Relaxed point defects in Sr2GeSe4 (Pnma)

Each is one defect in a periodic cell, named by the atoms that it adds and removes. Nearby atoms may have rearranged, and its site needn't be the most stable one. Unless it was free, the lattice is the bulk crystal's, which may come from another functional.

Sr in place of one Se atom (Ge8Se31Sr17, charge -4), relaxed in r2SCAN:
56
Lattice="0 9.1354 -6.8052 0 9.1354 6.8052 14.8042 0 0" pbc="T T T"
Se 2.691 8.64 -5.434
Se 10.007 8.601 -5.448
Se 13.634 11.43 -5.045
Se 14.132 6.791 -4.839
Ge 1.741 6.801 -3.946
Sr 11.505 6.754 -3.476
Sr 7.633 9.088 -3.532
Sr 3.313 10.657 -3.409
Ge 13.471 11.333 -2.687
Se 4.368 13.272 -2.447
Se 8.91 6.776 -1.99
Se 8.518 11.463 -1.983
Se 12.34 9.411 -1.858
Se 12.11 4.13 -1.839
Se 5.316 9.431 -1.726
Se 0.851 11.269 -1.734
Se 12.38 13.192 -1.74
Se 0.696 2.474 -1.647
Se 1.116 15.905 -1.579
Se 8.294 2.316 -1.518
Se 5.016 4.286 -1.425
Ge 6.127 11.689 -0.867
Ge 6.061 2.271 -0.693
Sr 3.994 15.787 -0.602
Se 2.059 6.706 -0.445
Sr 14.506 4.806 -0.044
Sr 10.664 11.255 0.046
Sr 0.015 18.16 0.043
Sr 0.082 13.667 0.135
Sr 14.725 8.999 0.193
Sr 10.774 2.3 0.293
Ge 8.504 6.794 0.507
Ge 8.755 15.879 0.539
Sr 4.11 8.784 0.816
Sr 3.895 4.958 1.374
Se 9.864 13.988 1.437
Se 6.546 15.968 1.367
Se 9.942 4.922 1.543
Se 9.881 8.701 1.538
Se 2.738 13.985 1.574
Se 5.892 2.351 1.654
Se 5.894 11.261 1.835
Se 13.338 11.443 1.754
Se 13.927 6.774 2.035
Se 5.743 6.969 2.358
Se 1.77 9.316 2.514
Ge 1.512 6.832 2.801
Sr 7.4 4.613 3.282
Sr 7.352 13.68 3.317
Sr 7.459 9.175 3.4
Sr 11.376 6.811 3.455
Sr 3.325 11.71 3.497
Ge 13.362 11.42 4.101
Se 8.735 6.809 5.017
Se 12.266 9.557 5.059
Se 4.93 9.582 5.19

Sr in place of one Se atom (Ge8Se31Sr17, charge +3, atomic moments summing to 0.5 μB), relaxed in r2SCAN:
56
Lattice="0 9.1354 -6.8052 0 9.1354 6.8052 14.8042 0 0" pbc="T T T"
Sr 6.694 9.814 -5.293
Se 2.603 8.79 -5.131
Se 14.071 6.892 -5.006
Se 9.606 8.967 -4.838
Ge 1.471 6.92 -4.129
Sr 2.969 11.398 -3.472
Sr 11.694 6.867 -3.21
Sr 7.449 14.276 -2.93
Ge 13.192 11.471 -2.765
Se 5.531 9.61 -2.165
Se 4.49 4.219 -1.969
Se 12.361 4.179 -1.842
Se 1.362 6.963 -1.796
Se 0.558 11.299 -1.796
Se 4.794 13.248 -1.797
Sr 8.673 9.052 -1.737
Se 11.977 9.654 -1.741
Se 12.19 13.361 -1.75
Se 9.063 6.106 -1.547
Se 8.397 11.984 -1.363
Se 7.847 2.279 -1.257
Ge 5.462 2.37 -0.943
Ge 6.125 11.542 -0.844
Sr 3.925 15.956 -0.385
Sr 4.079 6.928 -0.333
Sr 0.135 4.526 -0.112
Sr 0.004 13.733 -0.055
Sr 14.569 9.013 0.017
Sr 10.722 2.437 0.127
Sr 10.882 11.668 0.456
Ge 8.831 6.529 0.75
Ge 8.749 16.172 0.799
Se 9.862 8.629 1.345
Se 6.467 15.988 1.44
Se 6.587 6.8 1.481
Se 5.902 11.35 1.486
Se 2.425 8.625 1.626
Se 13.382 2.301 1.711
Se 2.627 4.95 1.733
Se 13.64 11.432 1.735
Se 2.58 14.204 1.709
Se 9.879 14.341 1.736
Se 13.967 6.639 1.785
Se 9.863 4.847 2.006
Ge 1.37 6.757 2.642
Sr 3.046 11.356 2.861
Sr 7.385 9.269 3.265
Sr 7.21 13.655 3.318
Sr 11.581 6.941 3.583
Ge 13.477 11.431 4.073
Se 4.666 9.495 4.885
Se 0.872 11.344 4.942
Se 1.233 6.841 4.976
Se 12.206 9.645 4.972
Se 8.953 7.369 5.289
Sr 14.751 9.153 6.758

Sr in place of one Se atom (Ge8Se31Sr17, charge +1, atomic moments summing to 0.6 μB), loosely relaxed in r2SCAN:
56
Lattice="0 9.1354 -6.8052 0 9.1354 6.8052 14.8042 0 0" pbc="T T T"
Sr 6.53 9.513 -5.521
Se 2.571 8.74 -5.174
Se 14.048 6.883 -5.087
Se 9.511 8.831 -4.844
Ge 1.443 6.892 -4.162
Sr 3.158 11.451 -3.67
Sr 11.681 6.909 -3.258
Ge 13.3 11.485 -2.815
Se 5.38 9.458 -2.409
Se 12.287 4.178 -1.855
Se 0.707 11.357 -1.93
Se 4.739 13.316 -1.871
Se 4.641 4.35 -1.834
Se 1.29 6.967 -1.825
Sr 8.367 8.991 -1.843
Se 12.087 9.665 -1.818
Se 12.288 13.369 -1.8
Se 9.161 6.156 -1.504
Se 8.338 11.898 -1.49
Se 7.846 2.29 -1.054
Ge 6 11.464 -0.81
Sr 4.078 7.068 -0.437
Sr 3.908 15.911 -0.423
Ge 5.443 2.689 -0.337
Sr 0.063 4.584 -0.131
Sr 0.056 13.687 -0.062
Sr 14.669 9.138 -0.035
Sr 10.65 2.41 0.161
Sr 10.775 11.625 0.276
Ge 8.876 6.617 0.783
Ge 8.716 15.984 0.813
Se 6.605 6.882 1.437
Se 9.87 8.694 1.418
Se 6.458 15.659 1.431
Se 2.594 5.049 1.624
Se 13.397 2.317 1.653
Se 13.959 6.788 1.722
Se 2.467 8.741 1.661
Se 6.065 11.354 1.719
Se 13.487 11.453 1.686
Se 2.558 14.15 1.734
Se 9.956 14.233 1.753
Se 9.909 4.9 2.002
Ge 1.374 6.841 2.588
Sr 3.356 11.353 3.157
Sr 7.33 9.281 3.494
Sr 7.332 13.521 3.5
Sr 11.576 6.97 3.583
Sr 7.381 5.022 3.738
Ge 13.421 11.458 4.028
Se 1.197 6.854 4.928
Se 0.829 11.422 4.871
Se 12.21 9.654 4.991
Se 8.906 7.201 5.294
Se 4.769 9.601 5.354
Sr 14.797 9.177 6.703

Sr in place of one Se atom (Ge8Se31Sr17, charge -1, atomic moments summing to 0.6 μB), relaxed in r2SCAN:
56
Lattice="0 9.1354 -6.8052 0 9.1354 6.8052 14.8042 0 0" pbc="T T T"
Se 2.498 8.702 -5.162
Se 13.996 6.809 -5.07
Se 8.962 10.048 -5.016
Ge 1.421 6.809 -4.201
Sr 3.198 11.419 -3.682
Sr 11.339 6.461 -3.606
Sr 7.291 8.744 -2.988
Ge 13.336 11.278 -2.908
Se 5.166 13.466 -2.165
Se 12.477 4.137 -1.978
Se 12.318 9.329 -2.036
Se 0.75 11.36 -1.992
Se 1.425 6.77 -1.86
Se 12.206 13.111 -1.894
Se 4.627 9.452 -1.833
Se 4.749 4.178 -1.672
Se 8.907 6.61 -1.655
Se 8.2 11.312 -1.736
Se 8.014 2.39 -1.441
Ge 5.86 11.383 -0.83
Sr 7.889 14.051 -0.49
Ge 5.77 2.313 -0.387
Sr 4.091 16.001 -0.336
Sr 4.141 6.799 -0.232
Sr 0.041 9.009 -0.185
Sr 10.741 2.351 -0.136
Sr 0.1 4.492 -0.14
Sr 14.747 13.625 -0.109
Sr 10.784 11.11 0.087
Ge 8.853 6.696 0.712
Ge 9.135 16.83 1.061
Se 6.687 16.045 1.48
Se 13.452 2.232 1.552
Se 10.051 4.873 1.63
Se 6.677 6.575 1.633
Se 9.896 8.589 1.637
Se 13.579 11.28 1.56
Se 6.077 11.454 1.641
Se 2.527 14.093 1.612
Se 2.545 4.953 1.689
Se 14.005 6.76 1.724
Se 2.53 8.66 1.706
Se 9.866 13.453 1.676
Sr 7.36 3.559 2.287
Ge 1.391 6.81 2.642
Sr 3.42 11.413 3.158
Sr 7.334 13.631 3.412
Sr 7.378 9.199 3.486
Sr 11.54 6.773 3.565
Ge 13.515 11.348 3.9
Se 12.305 9.534 4.824
Se 0.888 11.31 4.837
Se 1.308 6.759 4.985
Se 4.804 9.549 5.17
Se 9.155 7.479 5.395
Sr 14.789 9.075 6.665

Ge in place of one Se atom (Ge9Se31Sr16, charge -2), loosely relaxed in r2SCAN:
56
Lattice="0 9.1354 -6.8052 0 9.1354 6.8052 14.8042 0 0" pbc="T T T"
Se 9.919 8.671 -5.165
Se 5.892 11.42 -5.056
Se 2.576 8.717 -4.955
Se 13.583 11.419 -5.028
Se 13.976 6.993 -4.896
Ge 1.411 6.817 -4.121
Sr 7.44 9.192 -3.368
Sr 7.433 13.654 -3.368
Sr 7.407 4.534 -3.33
Sr 3.164 11.418 -3.345
Sr 11.434 6.782 -3.159
Ge 13.512 11.418 -2.621
Se 12.033 13.294 -1.951
Se 12.03 9.545 -1.949
Se 1.494 6.616 -1.784
Se 12.248 4.243 -1.651
Se 4.82 4.115 -1.627
Se 8.658 6.871 -1.645
Se 8.659 15.972 -1.647
Se 4.949 9.565 -1.549
Se 4.945 13.275 -1.546
Se 8.187 2.289 -1.395
Ge 0.792 11.418 -1.354
Se 8.305 11.426 -1.435
Ge 5.938 2.284 -0.608
Ge 6.089 11.42 -0.593
Sr 14.58 8.704 -0.333
Sr 14.582 14.132 -0.331
Sr 4.123 6.829 -0.165
Sr 4.123 16.009 -0.162
Sr 0.022 0.122 -0.019
Sr 0.025 4.444 -0.018
Sr 10.882 2.288 0.227
Sr 11.052 11.422 0.227
Ge 8.779 6.876 0.7
Ge 8.781 15.967 0.699
Se 14.241 11.417 0.805
Se 9.915 5.035 1.642
Se 6.588 6.862 1.641
Se 2.422 8.705 1.58
Se 9.898 8.764 1.63
Se 2.422 14.135 1.585
Se 9.897 14.078 1.63
Se 6.589 15.982 1.641
Se 6.02 11.42 1.755
Se 2.579 4.986 1.851
Se 13.979 6.711 1.91
Ge 1.414 6.886 2.684
Sr 3.136 11.417 3.101
Sr 7.41 9.174 3.476
Sr 11.435 6.925 3.645
Ge 13.239 11.419 3.826
Se 0.724 11.418 4.854
Se 1.494 7.085 5.023
Se 12.244 9.462 5.157
Se 4.822 9.587 5.178

Ge in place of one Se atom (Ge9Se31Sr16, charge -1, atomic moments summing to 0.4 μB), loosely relaxed in r2SCAN:
56
Lattice="0 9.1354 -6.8052 0 9.1354 6.8052 14.8042 0 0" pbc="T T T"
Se 9.936 8.671 -5.162
Se 5.963 11.419 -5.082
Se 2.565 8.743 -4.967
Se 13.535 11.421 -5.048
Se 13.968 7.071 -4.858
Ge 1.409 6.856 -4.108
Sr 7.446 9.181 -3.364
Sr 3.312 11.417 -3.443
Sr 7.443 13.661 -3.364
Sr 7.4 4.536 -3.338
Sr 11.412 6.764 -3.154
Ge 13.411 11.423 -2.675
Se 12.082 9.536 -1.915
Se 12.079 13.307 -1.915
Se 1.483 6.684 -1.771
Se 12.254 4.229 -1.664
Se 4.812 4.117 -1.626
Se 8.662 6.868 -1.64
Se 8.662 15.973 -1.64
Se 4.933 9.563 -1.547
Se 4.93 13.277 -1.548
Se 8.188 2.287 -1.428
Ge 0.751 11.422 -1.41
Se 8.294 11.424 -1.434
Ge 5.946 2.283 -0.636
Ge 6.075 11.421 -0.591
Sr 4.142 6.82 -0.161
Sr 14.556 8.64 -0.201
Sr 14.557 14.2 -0.204
Sr 4.142 16.016 -0.158
Sr 0.034 0.138 -0.052
Sr 0.037 4.429 -0.052
Sr 10.835 2.289 0.203
Sr 10.994 11.422 0.242
Ge 8.787 6.87 0.703
Ge 8.788 15.974 0.702
Se 14.334 11.421 0.759
Se 9.934 5.037 1.644
Se 6.597 6.858 1.64
Se 2.405 8.677 1.605
Se 9.905 8.766 1.625
Se 9.904 14.077 1.625
Se 2.403 14.158 1.607
Se 6.598 15.984 1.64
Se 2.569 4.958 1.838
Se 6.011 11.42 1.751
Se 13.969 6.633 1.95
Ge 1.412 6.844 2.697
Sr 3.154 11.417 3.108
Sr 7.402 9.171 3.469
Sr 11.411 6.945 3.651
Ge 13.217 11.418 3.815
Se 0.714 11.417 4.814
Se 1.485 7.02 5.034
Se 12.249 9.476 5.146
Se 4.814 9.584 5.18

Ge in place of one Sr atom (Ge9Se32Sr15, charge +2), relaxed in r2SCAN:
56
Lattice="0 9.1354 -6.8052 0 9.1354 6.8052 14.8042 0 0" pbc="T T T"
Ge 14.518 9.501 -6.401
Se 1.99 9.053 -5.372
Se 13.832 7.292 -5.3
Se 9.974 8.675 -5.177
Se 13.499 11.344 -5.12
Ge 1.202 7.064 -4.209
Sr 3.361 11.553 -3.642
Sr 7.431 9.157 -3.387
Sr 11.453 6.762 -3.219
Ge 13.48 11.237 -2.664
Se 1.226 7.025 -1.883
Se 12.273 13.125 -1.923
Se 0.859 11.364 -1.81
Se 12.348 4.014 -1.684
Se 8.781 6.844 -1.702
Se 12.29 9.443 -1.746
Se 4.828 9.617 -1.686
Se 8.181 2.333 -1.62
Se 4.81 4.169 -1.627
Se 4.847 13.337 -1.616
Se 8.182 11.451 -1.505
Ge 5.989 2.327 -0.682
Ge 5.956 11.457 -0.676
Sr 4.116 6.933 -0.257
Sr 4.063 16.06 -0.306
Sr 14.798 13.826 -0.188
Sr 0.146 4.623 -0.072
Sr 14.789 9.136 0.121
Sr 10.56 2.26 0.235
Sr 10.709 11.384 0.213
Ge 8.828 6.846 0.643
Ge 8.796 15.999 0.625
Se 6.619 6.843 1.497
Se 6.58 16.051 1.488
Se 9.959 4.985 1.603
Se 9.981 8.691 1.628
Se 9.91 14.112 1.566
Se 6.086 2.292 1.66
Se 2.601 5.056 1.733
Se 5.926 11.442 1.668
Se 14.023 6.761 1.836
Se 2.548 8.729 1.774
Se 2.39 14.36 1.764
Se 13.575 11.398 1.941
Ge 1.43 6.864 2.744
Sr 3.247 11.428 3.23
Sr 7.357 9.159 3.34
Sr 7.327 13.741 3.34
Sr 7.409 4.597 3.412
Sr 11.515 6.785 3.581
Ge 13.513 11.294 4.271
Se 8.797 6.915 5.09
Se 1.32 6.965 5.057
Se 4.841 9.62 5.166
Se 0.841 11.012 5.4
Se 12.62 9.36 5.466

One interstitial Sr atom (Ge16Se64Sr33, charge +2), relaxed in r2SCAN:
113
Lattice="0 -9.1354 -13.6103 0 9.1354 -13.6103 14.8042 -9.1354 0" pbc="T T T"
Se 2.526 -0.414 -25.414
Ge 1.415 -2.267 -24.451
Sr 7.462 -4.562 -23.87
Ge 13.408 -6.853 -23.123
Se 0.827 2.282 -22.283
Se 12.3 -8.717 -22.161
Se 12.3 -4.988 -22.162
Se 4.868 -5.052 -22.071
Se 1.388 -2.328 -22.104
Se 8.771 -2.329 -22.091
Se 8.317 -6.856 -21.967
Se 4.883 0.421 -21.992
Ge 6.161 -6.855 -21.128
Sr 4.128 -2.289 -20.601
Sr 0.075 0.002 -20.405
Sr 10.827 -6.852 -20.154
Ge 8.832 -2.318 -19.751
Se 6.624 -2.322 -18.871
Se 9.966 -9.535 -18.795
Se 5.887 -6.855 -18.772
Se 9.958 -4.173 -18.791
Se 13.56 -6.852 -18.676
Se 2.488 -4.309 -18.634
Se 2.606 -0.543 -18.565
Se 14.013 -11.389 -18.509
Ge 1.403 -2.355 -17.647
Sr 3.327 2.28 -17.182
Sr 7.452 -9.127 -16.996
Sr 7.438 -4.579 -16.997
Sr 7.403 -0.018 -17.009
Sr 11.478 -11.401 -16.793
Sr 11.474 -2.308 -16.792
Sr 3.325 -6.867 -16.697
Ge 13.447 -6.853 -16.335
Se 12.233 -14.129 -15.428
Se 12.299 -8.705 -15.401
Se 0.71 -6.854 -15.367
Se 12.301 -5.001 -15.399
Se 0.842 2.281 -15.433
Se 8.751 -11.405 -15.29
Se 1.412 -2.418 -15.316
Se 8.745 -2.304 -15.29
Se 1.416 6.983 -15.318
Se 8.307 -6.85 -15.155
Se 4.867 0.424 -15.189
Se 8.217 2.283 -15.179
Se 4.866 4.138 -15.191
Se 5.024 -8.745 -15.086
Se 5.011 -4.975 -15.086
Ge 6.028 2.281 -14.281
Ge 6.153 -6.856 -14.179
Sr 4.132 -11.425 -13.753
Sr 4.131 -2.288 -13.756
Sr 0.04 -0.054 -13.654
Sr 0.043 4.618 -13.654
Sr 14.724 -13.705 -13.531
Sr 14.724 -0.002 -13.531
Sr 10.786 -6.853 -13.38
Sr 10.7 2.282 -13.438
Ge 8.828 -11.395 -12.949
Ge 8.824 -2.314 -12.948
Se 9.966 -13.274 -12.036
Se 6.636 -11.389 -12.033
Se 9.981 -9.561 -11.991
Se 9.981 -4.145 -11.99
Se 6.633 -2.321 -12.032
Se 9.962 -0.433 -12.038
Se 13.398 -15.989 -11.855
Se 6.144 -6.855 -11.85
Se 13.572 -6.852 -11.899
Se 6.115 2.282 -11.927
Se 2.525 -4.159 -11.803
Se 2.551 -0.461 -11.82
Se 2.552 5.022 -11.815
Se 14.013 -11.38 -11.702
Se 14.013 -2.328 -11.702
Ge 1.415 -2.305 -10.842
Sr 3.301 2.28 -10.66
Sr 3.358 -6.854 -10.383
Sr 7.459 -0.012 -10.261
Sr 7.466 -9.137 -10.147
Sr 7.466 -4.572 -10.147
Sr 11.487 -11.466 -10.02
Sr 11.486 -2.238 -10.021
Ge 13.341 -6.852 -9.585
Se 12.195 -8.689 -8.651
Se 12.196 -5.014 -8.65
Se 0.803 2.282 -8.645
Se 1.389 -2.243 -8.494
Se 8.771 -2.244 -8.481
Se 4.867 0.479 -8.46
Se 4.884 -4.995 -8.382
Se 8.221 -6.855 -8.278
Ge 6.009 -6.855 -7.423
Sr 4.13 -2.286 -6.991
Sr 14.602 -9.228 -6.829
Sr 0.075 -4.572 -6.797
Sr 14.603 -4.48 -6.827
Sr 3.06 2.283 -6.698
Sr 10.707 -6.853 -6.55
Ge 8.834 -2.254 -6.141
Se 6.627 -2.244 -5.26
Se 9.965 -9.598 -5.197
Se 9.964 -4.11 -5.196
Se 6.043 -6.853 -5.083
Se 13.494 -6.854 -5.097
Se 2.605 -4.032 -4.955
Se 2.487 -0.267 -5.03
Se 14.012 -11.453 -4.898
Ge 1.402 -2.22 -4.037
Sr 7.401 -4.552 -3.4
Ge 13.356 -6.854 -2.747
Se 12.233 -8.715 -1.818

One Se vacancy (Ge16Se63Sr32, charge +2), relaxed in r2SCAN:
111
Lattice="0 -9.1354 -13.6103 0 9.1354 -13.6103 14.8042 -9.1354 0" pbc="T T T"
Se 2.516 -0.482 -25.449
Ge 1.391 -2.332 -24.474
Sr 7.393 -4.585 -23.833
Ge 13.422 -6.815 -23.181
Se 12.321 -8.697 -22.263
Se 0.813 2.399 -22.264
Se 12.244 -4.984 -22.245
Se 1.386 -2.301 -22.129
Se 8.691 -2.303 -22.087
Se 8.175 -6.866 -21.957
Se 4.866 -5.008 -22.001
Se 4.961 0.327 -21.916
Ge 5.979 -6.882 -21.062
Sr 4.109 -2.35 -20.549
Sr 0.052 -0.004 -20.437
Sr 10.698 -6.875 -20.276
Sr 14.635 -4.606 -20.291
Ge 8.793 -2.311 -19.741
Se 9.935 -9.558 -18.843
Se 9.927 -4.178 -18.812
Se 6.603 -2.292 -18.816
Se 6.007 -6.898 -18.718
Se 13.394 -6.949 -18.703
Se 2.546 -4.197 -18.587
Se 2.575 -0.467 -18.568
Se 14.051 -11.435 -18.532
Ge 1.441 -2.33 -17.654
Sr 3.311 2.331 -17.26
Sr 3.284 -6.906 -17.18
Sr 7.435 0.043 -17.05
Sr 7.418 -9.136 -16.985
Sr 7.38 -4.628 -17.021
Sr 11.476 -11.405 -16.896
Sr 11.409 -2.319 -16.784
Ge 13.368 -6.885 -16.361
Se 12.108 -14.175 -15.484
Se 0.73 -6.839 -15.477
Se 0.791 2.301 -15.53
Se 12.268 -8.754 -15.391
Se 12.233 -5.035 -15.414
Se 12.218 0.397 -15.388
Se 8.795 -11.416 -15.303
Se 1.444 -2.35 -15.268
Se 8.619 -2.302 -15.282
Se 4.856 0.501 -15.273
Se 1.367 6.827 -15.32
Se 4.849 -8.738 -15.197
Se 4.8 -5.047 -15.179
Se 4.882 4.158 -15.246
Se 8.171 -6.854 -15.083
Se 8.22 2.279 -15.127
Ge 6.015 2.324 -14.272
Ge 5.966 -6.895 -14.227
Sr 4.366 -2.215 -14.122
Sr 14.556 -13.679 -13.834
Sr 4.104 -11.452 -13.799
Sr 0.046 0.003 -13.744
Sr 14.78 -4.59 -13.616
Sr 14.782 -0.024 -13.614
Sr 10.727 -6.876 -13.401
Sr 10.706 2.246 -13.361
Ge 8.833 -11.429 -12.965
Ge 8.757 -2.315 -12.943
Se 6.629 -11.429 -12.089
Se 9.97 -13.282 -12.007
Se 9.966 -9.574 -12.005
Se 9.901 -4.165 -12.006
Se 6.539 -2.296 -12.034
Se 9.907 -0.466 -12.004
Se 13.533 -15.912 -11.92
Se 13.51 -6.952 -11.915
Se 5.959 -6.836 -11.883
Se 6.027 2.255 -11.932
Se 2.657 -0.557 -11.83
Se 2.524 4.959 -11.829
Se 14.03 -11.429 -11.72
Se 13.991 -2.31 -11.737
Ge 1.124 -1.706 -10.606
Sr 3.342 2.34 -10.371
Sr 7.419 -9.141 -10.232
Sr 3.368 -7.168 -10.229
Sr 7.384 -4.579 -10.197
Sr 7.392 -0.011 -10.194
Sr 11.396 -11.424 -9.968
Sr 11.472 -2.307 -10.015
Ge 13.431 -6.906 -9.57
Se 0.824 2.189 -8.668
Se 12.313 -8.768 -8.613
Se 12.297 -5.045 -8.641
Se 1.394 -2.336 -8.471
Se 8.731 -2.296 -8.502
Se 8.203 -6.848 -8.367
Se 4.812 -5.045 -8.43
Se 4.838 0.406 -8.419
Ge 6.02 -6.859 -7.455
Sr 4.185 -2.286 -6.945
Sr 0.023 4.544 -6.829
Sr 14.764 -9.114 -6.694
Sr 10.712 -6.881 -6.659
Ge 8.816 -2.297 -6.16
Se 9.958 -9.589 -5.22
Se 9.967 -4.153 -5.246
Se 6.633 -2.297 -5.224
Se 6.06 -6.81 -5.12
Se 13.41 -6.834 -5.095
Se 2.471 -4.137 -5.093
Se 2.534 -0.455 -5.008
Se 13.959 -11.4 -4.88
Ge 1.382 -2.296 -4.049
Sr 7.467 -4.571 -3.386
Ge 13.323 -6.891 -2.758

One Sr vacancy (Ge16Se64Sr31, charge -2), relaxed in r2SCAN:
111
Lattice="0 -9.1354 -13.6103 0 9.1354 -13.6103 14.8042 -9.1354 0" pbc="T T T"
Se 2.568 -0.472 -25.329
Ge 1.434 -2.332 -24.521
Sr 7.417 -4.558 -23.814
Ge 13.475 -6.852 -23.155
Se 0.896 2.284 -22.472
Se 12.287 -8.716 -22.226
Se 12.287 -4.988 -22.226
Se 1.354 -2.396 -22.158
Se 8.754 -2.257 -22.116
Se 8.221 -6.853 -21.958
Se 4.883 -4.993 -22.014
Se 4.84 0.417 -21.971
Ge 6.016 -6.853 -21.073
Sr 4.095 -2.243 -20.628
Sr 0.119 0.035 -20.571
Sr 14.788 -13.704 -20.394
Sr 10.77 -6.852 -20.251
Ge 8.807 -2.292 -19.773
Se 6.608 -2.31 -18.874
Se 9.952 -9.56 -18.821
Se 13.51 -6.852 -18.755
Se 9.952 -4.144 -18.821
Se 6.06 -6.853 -18.731
Se 14.016 -11.339 -18.614
Se 2.53 -4.132 -18.621
Se 2.558 -0.424 -18.615
Ge 1.396 -2.268 -17.68
Sr 3.335 -6.852 -17.187
Sr 3.362 2.283 -17.221
Sr 7.423 -9.132 -17.004
Sr 7.423 -4.573 -17.004
Sr 7.39 -0.006 -17.024
Sr 11.526 -11.426 -16.846
Sr 11.526 -2.278 -16.846
Ge 13.424 -6.852 -16.415
Se 12.268 -8.695 -15.452
Se 0.819 -6.852 -15.468
Se 12.268 -5.009 -15.452
Se 0.815 2.283 -15.508
Se 12.313 -14.117 -15.386
Se 8.793 -11.425 -15.306
Se 1.321 -2.298 -15.335
Se 8.793 -2.28 -15.306
Se 1.321 6.865 -15.335
Se 4.895 -8.713 -15.237
Se 8.217 -6.853 -15.166
Se 4.896 -4.992 -15.237
Se 4.862 0.417 -15.199
Se 8.191 2.283 -15.158
Se 4.862 4.15 -15.199
Ge 5.988 2.283 -14.263
Ge 6.011 -6.852 -14.219
Sr 4.039 -11.386 -13.762
Sr 4.039 -2.319 -13.763
Sr 14.795 -9.125 -13.64
Sr 14.795 -4.579 -13.639
Sr 0.079 -9.097 -13.5
Sr 0.078 -4.607 -13.5
Sr 10.714 2.283 -13.452
Sr 10.703 -6.852 -13.434
Ge 8.811 -11.414 -12.958
Ge 8.811 -2.29 -12.957
Se 6.603 -11.443 -12.094
Se 6.602 -2.262 -12.093
Se 9.946 -13.276 -12.014
Se 9.906 -9.552 -11.987
Se 9.906 -4.152 -11.986
Se 9.946 -0.429 -12.014
Se 13.368 -15.988 -11.903
Se 5.905 -6.852 -11.923
Se 13.429 -6.852 -11.896
Se 2.517 -0.333 -11.86
Se 6.064 2.283 -11.916
Se 2.518 4.899 -11.86
Se 13.999 -11.379 -11.768
Se 14 -2.325 -11.768
Se 2.567 -4.097 -11.72
Ge 1.433 -2.238 -10.911
Sr 3.322 2.283 -10.379
Sr 7.257 -9.091 -10.226
Sr 7.256 -4.613 -10.225
Sr 7.416 -0.011 -10.204
Sr 11.497 -11.421 -10.03
Sr 11.497 -2.283 -10.03
Ge 13.396 -6.852 -9.547
Se 0.792 2.283 -8.656
Se 12.26 -8.708 -8.598
Se 12.26 -4.996 -8.598
Se 8.754 -2.312 -8.506
Se 1.353 -2.173 -8.549
Se 8.181 -6.852 -8.372
Se 4.839 -4.987 -8.361
Se 4.883 0.423 -8.404
Ge 5.946 -6.852 -7.477
Sr 0.119 -4.604 -6.96
Sr 4.095 -2.328 -7.018
Sr 14.789 -9.136 -6.784
Sr 10.668 -6.852 -6.643
Ge 8.806 -2.276 -6.163
Se 6.608 -2.259 -5.264
Se 9.943 -9.571 -5.203
Se 9.943 -4.133 -5.203
Se 6.098 -6.853 -5.101
Se 13.414 -6.853 -5.076
Se 14.016 -11.5 -5.003
Se 2.558 -4.145 -5.004
Se 2.531 -0.437 -5.011
Ge 1.396 -2.3 -4.069
Sr 7.39 -4.564 -3.414
Ge 13.418 -6.852 -2.726
Se 12.313 -8.722 -1.775
